Relaxed structures: F-43m ZnSe(110) on Pnma CaTiO3(001)

2 cells of ZnSe(110) on 1 of CaTiO3(001), with [001] along [100]; the film is strained by −3.5% and −4.5% in the plane and +3.1% along its normal. The learned potential PET-MAD placed the film on the substrate, for up to three pairs of terminations. DFT then relaxed up to 6 Å on each side of the interface, with the rest of the substrate held and the rest of the film rigid, and the same atoms of each slab alone.

The strained slab of F-43m ZnSe(110) alone (20 Se and 20 Zn atoms), relaxed in r2SCAN+rVV10:
40
Lattice="5.4441 0 0 0 7.62 0 0 0 32" pbc="T T F"
Se 1.251 1.888 6.532
Se 1.25 5.698 6.532
Zn 0.077 3.793 7.218
Zn 0.077 7.604 7.217
Zn 2.354 1.888 8.688
Zn 2.354 5.697 8.687
Se 3.815 3.792 8.851
Se 3.814 7.603 8.851
Se 1.127 1.885 10.827
Se 1.126 5.694 10.827
Zn 5.124 3.79 10.891
Zn 5.124 7.6 10.892
Zn 2.379 1.881 12.912
Se 3.82 3.786 12.912
Zn 2.379 5.691 12.912
Se 3.82 7.596 12.912
Se 1.098 1.881 14.971
Zn 5.101 3.786 14.97
Se 1.098 5.691 14.971
Zn 5.101 7.596 14.97
Zn 2.379 1.881 17.029
Se 3.82 3.786 17.029
Zn 2.379 5.691 17.029
Se 3.82 7.596 17.029
Se 1.098 1.881 19.088
Zn 5.101 3.786 19.087
Se 1.098 5.691 19.088
Zn 5.101 7.596 19.087
Zn 2.4 1.885 21.107
Zn 2.4 5.695 21.107
Se 3.848 3.79 21.173
Se 3.848 7.6 21.173
Se 1.091 1.888 23.148
Se 1.091 5.698 23.148
Zn 5.075 3.793 23.312
Zn 5.075 7.603 23.312
Zn 2.795 1.888 24.781
Zn 2.795 5.698 24.781
Se 3.97 3.792 25.468
Se 3.97 7.602 25.468
